Relaxed crystal structures

NdFe4Co (P-6m2), relaxed in r2SCAN:
{"group": "P-6m2", "cell": {"a": 5.179, "c": 3.944}, "sites": [["Nd", "1a", 0, 0, 0], ["Fe", "1c", "1/3", "2/3", 0], ["Fe", "3k", 0.5002, 0.4998, 0.5], ["Co", "1e", "2/3", "1/3", 0]]}

Dy2Fe15Co2C (C2/m), relaxed in r2SCAN:
{"group": "C2/m", "cell": {"a": 9.66, "b": 8.595, "c": 6.432, "beta": 99.03}, "sites": [["Dy", "4i", 0.3387, 0, 0.1569], ["Fe", "2a", 0, 0, 0], ["Fe", "4f", 0.25, 0.25, 0.5], ["Fe", "4h", 0, 0.2806, 0.5], ["Fe", "4i", 0.3424, 0, 0.6507], ["Fe", "8j", 0.0962, 0.2454, 0.1562], ["Fe", "8j", 0.1478, 0.146, 0.7968], ["Co", "4i", 0.0924, 0, 0.4052], ["C", "2d", 0, 0.5, 0.5]]}

DyTiFe5Co6 (Imm2), relaxed in r2SCAN:
{"group": "Imm2", "cell": {"a": 4.714, "b": 8.488, "c": 8.347}, "sites": [["Dy", "2a", 0, 0, 0], ["Ti", "2a", 0, 0, 0.3788], ["Fe", "2b", 0, 0.5, 0.2727], ["Fe", "8e", 0.2476, 0.2517, 0.7513], ["Co", "2a", 0, 0, 0.6589], ["Co", "2b", 0, 0.5, 0.7241], ["Co", "4d", 0, 0.2747, 0.5002], ["Co", "4d", 0, 0.3604, 0.0062]]}
